Relaxed structures from a DFT study of the Σ7 (321)[-111] symmetric tilt grain boundary in rock-salt MgO

They can include metastable forms and reference structures, such as a clean host or a free molecule. Learned potentials proposed many of the starting structures, and made any amorphous part.

One form of the boundary (54 Mg and 54 O atoms), relaxed in r2SCAN:
108
Lattice="4.8541 4.5406 0 -2.427 4.5406 0 -2.426 0.6479 31.3884" pbc="T T T"
O -0.001 5.352 0.279
Mg 3.639 5.353 0.28
O 0.001 2.432 0.843
Mg 1.215 6.972 0.842
Mg 1.213 4.054 1.407
O 2.427 8.594 1.407
Mg -1.213 5.676 1.962
O 2.427 5.678 1.961
Mg -1.213 2.756 2.534
O 2.427 2.756 2.533
O -0.001 4.376 3.087
Mg 3.64 4.378 3.086
O -0.001 1.463 3.649
Mg 1.212 6.005 3.648
Mg 1.218 3.069 4.227
O 2.426 7.614 4.235
O 2.429 4.724 4.742
Mg -1.217 4.726 4.755
Mg -1.208 1.75 5.35
O -0.002 6.296 5.356
O -0.025 3.418 5.887
Mg 1.176 7.967 5.914
O -2.401 5.036 6.442
Mg 1.258 5.032 6.407
Mg 1.034 2.154 7.188
O 2.256 6.685 7.171
Mg -1.225 3.763 7.397
O 2.38 3.78 7.414
O -0.341 2.54 8.69
O -0.423 5.468 8.69
Mg 3.131 5.486 8.69
Mg 0.849 7.106 8.69
Mg -1.225 3.762 9.983
O 2.381 3.781 9.966
Mg 1.034 2.153 10.192
O 2.256 6.685 10.209
O -2.401 5.036 10.939
Mg 1.259 5.032 10.973
O -0.024 3.418 11.492
Mg 1.176 7.967 11.466
Mg -1.207 1.75 12.03
O -0.001 6.296 12.024
Mg -1.216 4.727 12.625
O 2.429 4.724 12.638
O -2.428 3.073 13.143
Mg 1.219 3.069 13.152
O -0.001 1.464 13.732
Mg 1.212 6.005 13.732
O 0 4.375 14.292
Mg 1.214 8.918 14.294
Mg -1.214 2.756 14.844
O 0 7.296 14.847
Mg -1.212 5.676 15.421
O 2.428 5.679 15.423
O -2.427 4.05 15.966
Mg 1.213 4.053 15.968
O 0.001 2.433 16.542
Mg 1.215 6.973 16.544
Mg -1.213 0.812 17.095
O 0.001 5.354 17.096
Mg -1.211 3.724 17.656
O 0.002 8.266 17.656
Mg -1.217 6.661 18.236
O 2.429 6.656 18.245
O -2.428 5.005 18.75
Mg 1.217 5.003 18.764
O 0.002 3.433 19.364
Mg 1.208 7.979 19.358
Mg -1.175 1.762 19.923
O 0.026 6.311 19.896
Mg -1.258 4.697 20.416
O 2.402 4.693 20.45
O -2.255 3.044 21.18
Mg -1.033 7.576 21.197
O -2.38 5.949 21.423
Mg 1.226 5.967 21.405
Mg -0.848 2.623 22.699
Mg -3.13 4.243 22.699
O 0.424 4.262 22.699
O 0.342 7.189 22.699
O -2.379 5.949 23.975
Mg 1.226 5.966 23.992
O -2.255 3.044 24.218
Mg -1.033 7.576 24.2
O 2.402 4.693 24.947
Mg -1.257 4.697 24.981
Mg -1.175 1.762 25.474
O 0.026 6.311 25.501
O 0.003 3.433 26.033
Mg 1.209 7.979 26.039
O -2.428 5.005 26.647
Mg 1.218 5.003 26.633
O -2.425 2.115 27.153
Mg -1.217 6.66 27.162
Mg -1.211 3.724 27.74
O 0.002 8.266 27.74
Mg -3.639 5.351 28.303
O 0.002 5.353 28.302
O -2.426 6.973 28.856
Mg 1.215 6.973 28.854
O -2.426 4.051 29.428
Mg 1.214 4.053 29.427
O -2.425 1.135 29.981
Mg -1.211 5.675 29.981
Mg -1.213 2.757 30.547
O 0.001 7.297 30.545
Mg -3.638 4.376 31.109
O 0.002 4.377 31.109

One form of the boundary (57 Mg and 57 O atoms), relaxed in r2SCAN:
114
Lattice="4.8541 4.5406 0 -2.427 4.5406 0 2.4271 -1.6234 33.0739" pbc="T T T"
Mg 3.642 5.35 0.28
O 0.001 5.351 0.281
O -0.001 2.432 0.845
Mg 1.212 6.974 0.845
Mg 1.214 4.054 1.4
O 2.427 8.597 1.4
Mg 1.214 1.134 1.972
O 2.427 5.675 1.97
Mg -1.214 2.756 2.524
O 2.426 2.754 2.525
O -0.001 4.382 3.087
Mg 3.639 4.383 3.087
O -0.001 1.452 3.673
Mg 1.218 5.988 3.665
Mg 1.211 3.104 4.194
O 2.429 7.643 4.18
Mg -1.207 4.669 4.788
O 2.426 4.675 4.794
O 2.402 1.796 5.325
Mg 3.603 6.345 5.352
Mg 3.686 3.41 5.846
O 0.026 3.414 5.88
Mg 1.034 5.072 6.626
O 4.683 5.063 6.609
Mg 1.202 2.141 6.835
O 2.381 6.699 6.852
O 2.004 3.845 8.128
O -0.341 5.458 8.128
Mg 3.276 5.484 8.128
Mg 3.131 8.404 8.128
Mg 1.202 2.139 9.422
O 2.38 6.698 9.404
Mg 1.034 5.071 9.63
O 4.683 5.062 9.647
O 0.026 3.413 10.377
Mg 3.686 3.409 10.411
O 2.402 1.795 10.931
Mg 3.603 6.344 10.904
Mg 1.22 0.127 11.468
O 2.426 4.674 11.463
Mg 1.211 3.103 12.063
O 2.429 7.642 12.076
O -0.001 1.451 12.583
Mg 1.218 5.987 12.591
O -0.001 4.381 13.17
Mg 3.639 4.382 13.17
O 2.426 2.753 13.731
Mg 3.64 7.296 13.732
Mg 1.214 1.133 14.284
O 2.427 5.673 14.285
Mg 1.214 4.054 14.856
O 4.854 4.056 14.858
O 0 2.43 15.409
Mg 3.64 2.431 15.41
O 2.427 0.81 15.977
Mg 3.641 5.351 15.977
Mg 1.214 -0.812 16.537
O 2.427 3.729 16.537
Mg 1.213 2.107 17.097
O 2.427 6.648 17.097
Mg 1.214 5.027 17.664
O 4.855 5.028 17.665
O 0 3.402 18.216
Mg 3.64 3.404 18.217
O 2.427 1.784 18.788
Mg 3.641 6.325 18.79
Mg 1.214 0.162 19.342
O 2.428 4.705 19.343
Mg 1.215 3.076 19.904
O 4.855 3.077 19.904
Mg 3.636 1.471 20.483
O 4.855 6.007 20.491
O 2.425 -0.184 20.998
Mg 3.643 4.354 21.011
O 2.428 2.784 21.611
Mg 3.634 7.331 21.606
O 2.452 5.663 22.143
Mg 1.251 1.114 22.17
Mg 1.169 4.049 22.663
O 4.828 4.045 22.697
O 0.171 2.396 23.427
Mg 3.82 2.387 23.444
O 2.474 0.76 23.67
Mg 3.653 5.318 23.652
Mg 1.723 -0.946 24.946
Mg 1.578 1.974 24.946
O 5.195 2 24.946
O 2.85 3.613 24.946
O 2.474 0.759 26.222
Mg 3.652 5.317 26.239
Mg 3.82 2.386 26.448
O 0.171 2.395 26.465
Mg 1.169 4.048 27.228
O 4.828 4.044 27.194
Mg 1.251 1.113 27.722
O 2.452 5.662 27.748
O 2.429 2.783 28.28
Mg 6.061 2.789 28.286
O 2.425 -0.185 28.894
Mg 3.644 4.353 28.88
Mg 3.636 1.47 29.409
O 4.855 6.006 29.401
Mg 1.215 3.075 29.987
O 4.855 3.076 29.987
O 2.428 4.704 30.549
Mg 6.068 4.701 30.55
O 2.427 1.783 31.104
Mg 3.64 6.323 31.102
O 2.427 -1.139 31.674
Mg 3.64 3.403 31.674
Mg 3.642 0.484 32.229
O 4.855 5.026 32.229
Mg 1.212 2.108 32.794
O 4.853 2.107 32.793

One form of the boundary (55 Mg and 55 O atoms), relaxed in r2SCAN:
110
Lattice="4.8541 4.5406 0 -2.427 4.5406 0 2.4252 2.2723 31.9502" pbc="T T T"
O 0.001 5.355 0.272
Mg 3.642 5.352 0.274
O 0 2.432 0.848
Mg 1.213 6.973 0.85
Mg 1.214 4.053 1.401
O 2.427 8.592 1.402
Mg 1.212 1.14 1.962
O 2.426 5.68 1.962
Mg 3.645 7.285 2.542
O 2.426 2.749 2.551
O 0.002 4.4 3.056
Mg 3.638 4.402 3.07
O -0.002 1.431 3.67
Mg 1.22 5.966 3.664
Mg 1.176 3.102 4.229
O 2.402 7.634 4.202
Mg -1.169 4.708 4.722
O 2.453 4.711 4.756
O -0.171 6.361 5.486
Mg 3.461 6.37 5.503
Mg 3.628 3.438 5.711
O -0.047 3.456 5.728
Mg 0.849 2.241 7.005
O 4.43 5.143 7.006
Mg 0.703 5.161 7.006
O 2.086 6.756 7.005
Mg 3.628 3.439 8.298
O -0.047 3.457 8.281
O -0.171 6.361 8.524
Mg 3.461 6.37 8.507
Mg -1.169 4.708 9.287
O 2.452 4.712 9.253
Mg 1.175 3.103 9.781
O 2.402 7.635 9.807
Mg 1.219 5.967 10.345
O 4.852 5.973 10.339
Mg 3.637 4.403 10.939
O 0.001 4.4 10.953
O 2.425 2.75 11.459
Mg 3.644 7.286 11.468
Mg 1.211 1.141 12.046
O 2.425 5.68 12.046
Mg 1.212 4.055 12.608
O 2.425 8.593 12.607
Mg 1.213 6.973 13.16
O 4.854 6.973 13.162
O -0.001 5.355 13.734
Mg 3.64 5.353 13.732
O 2.426 3.73 14.286
Mg 3.639 8.271 14.287
Mg 1.214 2.109 14.853
O 2.427 6.65 14.853
Mg 1.212 5.029 15.413
O 4.853 5.028 15.413
O -0.001 3.406 15.975
Mg 3.64 3.406 15.975
O 0 6.326 16.537
Mg 3.64 6.325 16.537
O 2.425 4.704 17.097
Mg 3.639 9.245 17.097
Mg 1.214 3.082 17.663
O 2.427 7.624 17.664
Mg 1.212 6 18.218
O 4.853 5.998 18.216
O -0.001 4.381 18.788
Mg 3.64 4.38 18.79
O 2.427 2.761 19.343
Mg 3.64 7.299 19.342
O 2.427 5.673 19.904
Mg 3.641 10.213 19.904
Mg 1.208 4.067 20.483
O 2.427 8.603 20.491
Mg 1.215 6.951 21.011
O 4.851 6.953 20.998
O 0 5.381 21.611
Mg 3.633 5.386 21.605
O 2.451 3.719 22.143
Mg 3.677 8.251 22.17
O 2.4 6.641 22.697
Mg 6.022 6.645 22.663
Mg 1.392 4.983 23.444
O 5.024 4.992 23.426
Mg 1.224 7.914 23.652
O 4.899 7.897 23.67
O 2.766 4.597 24.945
O 0.422 6.21 24.945
Mg 4.149 6.192 24.945
Mg 4.004 9.112 24.945
Mg 1.224 7.916 26.239
O 4.899 7.897 26.222
Mg 1.391 4.984 26.447
O 5.023 4.993 26.464
O 2.399 6.642 27.194
Mg 6.021 6.646 27.229
O 2.45 3.72 27.748
Mg 3.676 8.252 27.721
Mg 3.633 5.387 28.286
O 4.854 9.922 28.28
Mg 1.215 6.951 28.88
O 4.851 6.954 28.894
Mg 1.207 4.069 29.408
O 2.427 8.605 29.399
O 2.426 5.674 29.988
Mg 3.64 10.213 29.988
O 2.426 2.762 30.548
Mg 3.639 7.301 30.549
Mg 3.64 4.381 31.1
O 4.853 8.922 31.103
Mg 1.21 6.001 31.677
O 4.852 5.999 31.679

One form of the boundary (106 Mg and 106 O atoms), relaxed in r2SCAN:
212
Lattice="4.8541 4.5406 0 -4.8541 9.0812 0 0.277 2.2768 31.2218" pbc="T T T"
O 2.427 2.27 0
O 0 6.811 0
Mg 1.214 11.349 0.01
O 0.002 3.897 0.545
Mg 3.64 3.893 0.559
O -2.428 8.431 0.575
Mg 1.216 8.43 0.561
O 0.003 0.972 1.117
O -2.43 5.514 1.128
Mg 1.214 5.514 1.117
Mg -1.217 10.049 1.14
Mg 1.215 2.602 1.674
Mg -1.216 7.139 1.689
O 2.427 7.137 1.658
O 0 11.667 1.707
Mg -1.211 4.213 2.242
O 2.43 4.218 2.233
Mg -3.637 8.754 2.264
O -0.005 8.755 2.281
Mg 3.639 5.842 2.791
O -0.006 5.854 2.803
O -2.42 10.374 2.814
Mg 1.215 10.373 2.809
O 0.001 2.925 3.34
Mg 1.227 7.447 3.353
O -2.436 7.46 3.393
Mg -1.221 12.008 3.374
Mg 1.213 4.549 3.95
O 2.417 9.07 3.896
O 0.017 13.605 3.943
Mg -1.217 9.077 3.989
Mg 1.216 1.657 4.449
O 2.421 6.187 4.425
Mg -1.219 6.169 4.468
O -0.022 10.68 4.595
O 2.425 3.24 5.021
Mg -1.207 3.191 5.078
Mg -3.68 7.727 5.107
O -0.046 7.803 5.188
O -0.031 4.891 5.565
Mg 3.608 4.932 5.595
Mg 1.275 9.35 5.554
O -2.351 9.433 5.664
O 0.078 1.938 6.1
O -2.493 6.418 6.125
Mg 1.224 6.511 6.234
Mg -1.308 11.183 6.201
O 2.36 8.128 6.701
O -0.095 12.675 6.83
Mg 1.06 3.634 6.885
Mg -1.438 7.934 6.886
Mg -1.255 5.144 7.093
O 2.391 5.21 7.076
Mg -3.642 9.749 7.079
O -0.569 6.75 8.232
O -2.676 11.521 8.23
O -0.266 3.971 8.363
Mg 3.414 4.118 8.36
Mg 3.045 7.139 8.43
O -2.6 8.675 8.358
Mg 1.141 11.615 8.838
O 0.055 10.034 9.388
Mg -1.127 5.313 9.615
O 2.504 5.384 9.611
Mg -3.464 9.956 9.641
Mg -1.079 8.328 9.72
Mg 1.132 3.774 9.866
O -0.003 12.888 9.904
O 2.497 8.251 10.063
O -2.354 6.67 10.489
O 0.207 2.105 10.625
Mg -1.033 11.192 10.615
Mg 1.409 6.648 10.659
Mg 1.285 9.548 10.989
O 0.108 5.063 11.134
Mg 3.755 5.067 11.119
O -2.269 9.587 11.125
O 0.098 7.926 11.588
Mg -1.09 3.375 11.672
O 2.57 3.384 11.656
Mg -3.483 7.941 11.689
Mg -1.105 6.343 12.237
O 0.146 10.874 12.235
O 2.564 6.328 12.309
Mg -3.497 10.895 12.278
Mg 1.351 4.694 12.803
Mg -1.067 9.234 12.774
O 2.554 9.25 12.799
O 0.146 13.776 12.8
O -2.287 7.626 13.349
O 0.137 3.093 13.38
Mg 1.355 7.636 13.371
Mg -1.072 12.168 13.364
O 0.134 6.014 13.925
Mg 3.779 6.004 13.941
O -2.284 10.542 13.928
Mg 1.353 10.533 13.91
Mg -1.079 4.388 14.485
O 2.566 4.377 14.489
Mg -3.498 8.918 14.484
O 0.136 8.916 14.47
Mg -1.077 7.299 15.047
O 0.142 11.835 15.043
Mg 1.351 2.765 15.058
O 2.563 7.306 15.066
O 0.139 1.138 15.611
O -2.289 5.679 15.611
Mg 1.349 5.683 15.616
Mg -1.072 10.216 15.606
O 0.135 4.064 16.179
O -2.286 8.592 16.156
Mg 1.354 8.6 16.175
Mg -1.074 13.133 16.164
Mg 3.775 6.981 16.738
O -2.289 11.522 16.733
Mg 1.356 11.511 16.737
O 0.141 6.983 16.752
Mg -1.076 5.365 17.311
O 2.561 5.357 17.294
Mg -3.502 9.895 17.28
O 0.143 9.884 17.297
O 0.14 12.805 17.841
Mg 1.349 3.731 17.858
Mg -1.077 8.262 17.851
O 2.564 8.272 17.873
O 0.131 2.122 18.422
O -2.277 6.648 18.423
Mg 1.344 6.665 18.448
Mg -1.074 11.204 18.419
Mg 3.774 5.004 18.944
O -2.287 9.57 18.912
O 0.131 5.025 18.987
Mg 1.382 9.555 18.985
Mg 3.76 7.958 19.533
Mg 1.367 12.523 19.549
O 0.179 7.973 19.634
O -2.293 12.514 19.566
O 2.546 6.312 20.097
Mg -3.478 10.832 20.103
O 0.169 10.836 20.088
Mg -1.008 6.35 20.233
Mg 1.311 4.707 20.606
Mg -1.132 9.251 20.563
O 0.07 13.793 20.597
O 2.631 9.228 20.732
O -2.22 7.648 21.159
O 0.28 3.011 21.318
Mg -0.855 12.125 21.356
Mg 1.356 7.571 21.501
Mg 3.741 5.942 21.581
O -2.227 10.515 21.611
Mg 1.404 10.585 21.607
O 0.222 5.865 21.834
Mg -0.864 4.284 22.384
Mg -2.768 8.76 22.791
O 2.877 7.223 22.864
Mg -3.137 11.781 22.862
O 0.543 11.927 22.858
O 2.953 4.378 22.992
O 0.846 9.149 22.99
Mg 3.919 6.15 24.143
O -2.114 10.689 24.146
Mg 1.532 10.755 24.129
Mg 1.715 7.964 24.336
Mg -0.783 12.265 24.336
O 0.372 3.223 24.392
O -2.083 7.771 24.521
Mg 1.585 4.716 25.02
Mg -0.947 9.388 24.987
O 2.77 9.481 25.097
O 0.199 13.96 25.122
O 2.628 6.466 25.558
Mg -3.331 10.967 25.627
Mg -0.998 6.548 25.668
O 0.308 11.007 25.657
O 0.323 8.095 26.034
Mg 3.957 8.171 26.115
Mg 1.484 12.707 26.144
O -2.148 12.658 26.201
O 0.299 5.219 26.627
O -2.144 9.711 26.797
Mg 1.496 9.73 26.754
Mg -0.939 14.241 26.773
Mg 1.494 6.822 27.233
O 0.26 2.293 27.279
O -2.14 6.829 27.325
Mg -0.936 11.35 27.272
Mg 1.498 3.891 27.848
O 2.713 8.439 27.829
Mg -0.95 8.451 27.869
O 0.276 12.974 27.882
Mg -0.937 5.526 28.413
O 2.697 5.525 28.407
O 0.283 10.044 28.419
Mg -3.362 10.057 28.431
O 0.282 7.144 28.941
Mg 3.914 7.145 28.958
O -2.153 11.681 28.989
Mg 1.488 11.686 28.979
O 0.277 4.232 29.515
Mg 1.493 8.76 29.532
Mg -0.938 13.296 29.548
O -2.15 8.762 29.563
Mg 1.494 5.85 30.082
Mg -0.937 10.384 30.105
O 2.707 10.384 30.094
O 0.274 14.927 30.104
O 2.705 7.467 30.646
Mg -0.939 7.468 30.661
Mg -3.363 12.006 30.663
O 0.275 12.001 30.677
Mg -0.937 4.549 31.212

One form of the boundary (55 Mg and 55 O atoms), relaxed in r2SCAN:
110
Lattice="4.8541 4.5406 0 -2.427 4.5406 0 2.4175 -1.6138 32.4602" pbc="T T T"
Mg 0 0 0
O 1.214 4.541 0
O 1.213 1.624 0.56
Mg 2.428 6.163 0.559
O -1.213 3.243 1.128
Mg 2.427 3.242 1.126
Mg -0.001 4.867 1.68
O 3.64 4.866 1.678
Mg -0.002 1.943 2.256
O 1.213 6.482 2.251
O 1.214 3.565 2.813
Mg 2.43 8.107 2.81
O -1.214 5.202 3.365
Mg 2.432 5.197 3.361
Mg 2.424 2.261 3.937
O 3.636 6.808 3.948
Mg -0.004 3.914 4.469
O 3.645 3.894 4.45
Mg -0.009 0.934 5.094
O 1.209 5.478 5.08
O 1.163 2.612 5.667
Mg 2.367 7.133 5.668
O -1.149 4.287 6.13
Mg 2.535 4.258 6.105
O 3.534 5.84 6.784
Mg -0.105 5.888 6.801
Mg -0.233 2.875 7.046
O 3.489 2.895 7.081
O -0.157 2.899 8.869
Mg 3.404 2.878 8.903
Mg 3.531 5.892 9.148
O 2.315 1.304 9.164
Mg -1.111 4.262 9.843
O 2.487 4.291 9.818
Mg 1.149 2.595 10.281
O 2.371 7.157 10.282
Mg 1.2 5.478 10.855
O 4.845 5.482 10.869
O -0.001 3.898 11.499
Mg 3.631 3.918 11.48
O 2.418 2.271 12.001
Mg 3.633 6.806 12.012
Mg 1.213 0.66 12.588
O 2.422 5.205 12.584
Mg 1.212 3.57 13.139
O 4.85 3.569 13.136
O -0.005 1.945 13.699
Mg 3.634 1.947 13.693
O -0.005 4.87 14.27
Mg 3.634 4.87 14.269
O 2.422 3.247 14.823
Mg 3.636 7.787 14.824
Mg 1.21 1.625 15.389
O 2.423 6.167 15.387
Mg 1.208 4.546 15.95
O 4.849 4.545 15.949
O -0.004 2.923 16.511
Mg 3.637 2.921 16.51
O 2.422 1.301 17.073
Mg 3.634 5.842 17.071
Mg 1.209 -0.32 17.636
O 2.422 4.22 17.637
Mg 1.21 2.597 18.191
O 4.85 2.597 18.19
Mg 1.211 5.52 18.767
O 4.85 5.522 18.761
O -0.005 3.898 19.324
Mg 3.633 3.897 19.321
O 2.423 2.262 19.876
Mg 3.631 6.807 19.873
Mg 1.212 0.662 20.448
O 2.427 5.196 20.459
Mg 1.213 3.55 20.98
O 4.845 3.57 20.962
O 0 1.985 21.591
Mg 3.645 1.989 21.605
O 2.473 0.311 22.178
Mg 3.696 4.872 22.179
O 2.358 3.177 22.642
Mg 5.956 3.206 22.617
Mg 1.313 1.576 23.312
O 2.529 6.164 23.296
Mg 1.441 4.589 23.557
O 5.002 4.568 23.591
O 1.356 4.572 25.38
Mg 5.077 4.593 25.414
O 1.311 1.627 25.676
Mg 4.949 1.58 25.659
O 5.994 3.181 26.331
Mg 2.31 3.209 26.355
Mg 2.477 0.335 26.792
O 3.682 4.855 26.793
O 3.635 1.989 27.38
Mg 4.853 6.534 27.366
O 1.2 3.573 28.01
Mg 4.849 3.554 27.991
O 1.208 0.659 28.513
Mg 2.42 5.206 28.523
Mg 2.413 2.27 29.099
O 6.058 2.266 29.095
O 3.63 3.902 29.647
Mg 2.414 -0.639 29.65
O 3.632 0.986 30.21
Mg 4.847 5.524 30.204
O 1.204 2.601 30.782
Mg 4.846 2.6 30.78
Mg 2.417 4.225 31.334
O 6.058 4.225 31.333
Mg 2.417 1.305 31.901
O 3.631 5.844 31.9

One form of the boundary (106 Mg and 106 O atoms), relaxed in r2SCAN:
212
Lattice="4.8541 4.5406 0 -4.8541 9.0812 0 -3.9918 1.0316 31.2603" pbc="T T T"
Mg 0 0 0
Mg -2.427 4.541 0
O 1.216 4.538 -0.001
O -1.216 9.084 0.001
O 1.215 1.616 0.563
O -1.212 6.164 0.566
Mg 2.427 6.161 0.567
Mg 0.001 10.706 0.55
O -1.215 3.237 1.133
Mg 2.422 3.242 1.122
O -3.644 7.787 1.116
Mg 0 7.785 1.114
Mg 0 4.858 1.695
O 3.641 4.865 1.703
Mg -2.43 9.401 1.693
O 1.214 9.415 1.66
Mg -2.419 6.488 2.245
O 1.216 6.485 2.242
Mg 0.003 1.945 2.27
O -1.21 11.024 2.263
O 1.212 3.562 2.789
O -1.219 8.124 2.804
Mg 2.424 8.128 2.8
Mg 0.001 12.666 2.8
Mg 0.015 9.719 3.334
O -1.214 5.181 3.379
Mg 2.412 5.174 3.372
O -3.646 9.71 3.397
O -3.637 6.822 3.904
Mg -0.004 6.813 3.912
Mg -2.442 11.35 3.926
O -1.223 2.277 3.964
O 1.213 8.469 4.416
Mg -0.012 3.87 4.54
Mg -2.429 8.413 4.538
O -1.218 12.945 4.538
O 1.177 5.472 5.026
Mg -2.433 5.57 5.118
Mg -0.07 1.001 5.162
O -1.266 10.077 5.17
O 1.268 2.609 5.527
Mg 0.105 11.7 5.492
O -1.2 7.151 5.553
Mg 2.448 7.191 5.564
Mg -0.053 8.713 6.12
Mg 2.263 4.233 6.165
O -3.821 8.762 6.323
O -1.323 4.362 6.361
O -3.811 5.811 6.669
Mg -0.003 5.88 6.657
Mg -2.641 10.303 6.664
O 3.488 5.69 6.75
O 1.167 7.465 6.987
Mg -2.776 4.527 7.846
Mg -4.858 9.611 8.15
Mg 2.414 6.454 8.185
O -3.43 10.998 8.233
Mg 0.204 11.009 8.245
O 1.088 5.021 8.326
O -0.969 9.435 8.524
Mg 0.394 3.317 9.125
O -0.776 12.435 9.099
Mg -2.07 7.963 9.277
O 1.637 7.822 9.401
O -0.952 1.656 9.648
O -3.194 6.259 9.553
Mg -2.141 10.744 9.671
Mg 0.417 6.153 9.884
Mg 2.893 4.532 10.321
Mg 0.414 9.078 10.287
O -0.739 4.562 10.369
O -3.213 9.1 10.383
Mg -4.435 7.537 10.841
O -0.82 7.47 10.801
O -3.214 12.06 10.849
Mg -1.974 2.996 10.872
Mg -2.01 5.828 11.35
O 1.653 5.84 11.449
Mg -4.438 10.407 11.362
O -0.77 10.419 11.365
Mg 0.434 4.233 12.005
O -3.23 4.267 12.008
O -5.641 8.787 11.972
Mg -2.01 8.797 12
O -0.78 2.61 12.543
O -3.21 7.152 12.519
Mg -2 11.697 12.533
Mg 0.436 7.163 12.567
Mg 2.86 5.543 13.109
O -0.782 5.552 13.113
O -3.209 10.09 13.104
Mg 0.435 10.093 13.091
O -0.787 8.463 13.65
Mg -1.997 3.932 13.669
O 1.648 3.916 13.675
Mg -4.422 8.463 13.656
Mg -1.999 6.834 14.216
O 1.645 6.845 14.235
Mg -4.422 11.376 14.224
O -0.781 11.379 14.213
O -3.211 5.221 14.797
Mg 0.431 5.219 14.795
O -5.636 9.755 14.785
Mg -1.996 9.759 14.787
O -0.783 3.598 15.348
O -3.209 8.134 15.341
Mg -1.997 12.676 15.347
Mg 0.429 8.14 15.355
Mg -1.995 1.978 15.914
Mg -4.421 6.513 15.905
O -0.783 6.52 15.919
O -3.208 11.055 15.912
Mg -1.995 4.894 16.473
O 1.644 4.898 16.475
Mg -4.422 9.434 16.466
O -0.78 9.433 16.463
O -3.211 3.274 17.048
Mg 0.431 3.278 17.037
O -5.637 7.809 17.026
Mg -1.993 7.82 17.044
O -3.205 6.191 17.611
Mg 0.43 6.19 17.604
O -5.639 10.737 17.585
Mg -1.995 10.722 17.592
O -3.21 9.102 18.148
Mg -4.427 4.56 18.169
O -0.783 4.563 18.156
Mg -6.852 9.11 18.152
Mg -1.992 2.957 18.727
Mg -4.428 7.491 18.693
O -0.781 7.501 18.741
O -3.212 12.043 18.717
Mg -1.982 5.856 19.26
O 1.65 5.866 19.288
Mg -4.426 10.421 19.255
O -0.761 10.387 19.252
O -5.645 8.813 19.811
O -3.222 4.234 19.895
Mg 0.446 4.246 19.898
Mg -1.982 8.826 19.91
O -0.778 2.594 20.411
Mg 0.444 7.116 20.419
Mg -2.018 11.657 20.389
O -3.172 7.184 20.459
O -0.779 5.554 20.877
Mg -6.884 10.122 20.94
O -3.253 10.091 20.891
Mg -4.406 5.575 20.973
Mg -4.408 8.5 21.376
Mg -1.851 3.91 21.589
O -3.04 12.997 21.612
O -0.798 8.394 21.707
O -5.629 6.832 21.859
Mg -1.922 6.69 21.984
Mg -4.385 11.336 22.135
O -3.216 2.218 22.162
O -3.022 5.219 22.736
O -5.08 9.633 22.934
Mg -4.196 3.644 23.015
O -0.562 3.655 23.028
Mg 0.866 5.042 23.11
Mg -6.406 8.2 23.075
Mg -1.216 10.127 23.414
O -5.159 7.189 24.273
O -7.48 8.964 24.51
Mg -1.351 4.351 24.597
Mg -3.988 8.773 24.604
O -0.181 8.842 24.592
O -0.171 5.892 24.937
O -2.668 10.291 24.899
Mg -3.939 5.941 25.14
Mg -6.255 10.42 25.096
Mg -6.44 7.463 25.696
O -2.791 7.502 25.707
O -5.26 12.044 25.733
Mg -4.097 2.953 25.768
O -2.726 4.576 26.09
Mg -1.559 9.083 26.142
Mg -3.922 13.653 26.098
O -5.168 9.182 26.234
O -2.774 1.708 26.722
Mg -1.563 6.24 26.722
Mg -3.98 10.784 26.72
O -5.205 6.184 26.844
Mg -1.55 3.304 27.335
Mg -3.988 7.841 27.348
O -2.769 12.376 27.296
O -0.355 7.831 27.356
Mg -4.007 4.935 27.926
O -0.346 4.943 27.863
Mg -6.404 9.479 27.888
O -2.777 9.472 27.882
Mg -3.993 1.988 28.46
Mg -6.416 6.526 28.46
O -2.773 6.529 28.456
O -5.204 11.092 28.472
O -2.782 3.629 28.997
O -5.208 8.169 29.019
Mg -1.573 8.165 29.015
Mg -3.994 12.709 28.991
O -5.206 5.238 29.601
Mg -1.562 5.253 29.568
O -7.633 9.788 29.557
Mg -3.992 9.796 29.565
Mg -3.992 6.868 30.146
O -0.348 6.867 30.144
Mg -6.414 11.411 30.138
O -2.777 11.416 30.127
Mg -3.993 3.947 30.71
Mg -6.418 8.492 30.694
O -2.78 8.49 30.695
O -5.206 13.037 30.697
